Relaxed crystal structures

CdGaAsS (Pca21), relaxed in r2SCAN:
{"group": "Pca2_1", "cell": {"a": 7.041, "b": 8.157, "c": 6.664}, "sites": [["Ga", "4a", 0.0805, 0.1166, 0], ["Cd", "4a", 0.0862, 0.6379, 0.0226], ["As", "4a", 0.0966, 0.1159, 0.3672], ["S", "4a", 0.0647, 0.6352, 0.4085]]}

CdGaPS (Pca21), relaxed in r2SCAN:
{"group": "Pca2_1", "cell": {"a": 6.883, "b": 8.069, "c": 6.495}, "sites": [["Ga", "4a", 0.0865, 0.1094, 0], ["Cd", "4a", 0.08, 0.6436, 0.0082], ["P", "4a", 0.0975, 0.1096, 0.3634], ["S", "4a", 0.0603, 0.6393, 0.4035]]}

CdGaPS (P3m1), relaxed in r2SCAN:
{"group": "P3m1", "cell": {"a": 3.943, "c": 6.679}, "sites": [["Cd", "1b", "1/3", "2/3", 0], ["P", "1b", "1/3", "2/3", 0.3773], ["Ga", "1c", "2/3", "1/3", 0.4843], ["S", "1c", "2/3", "1/3", 0.8333]]}
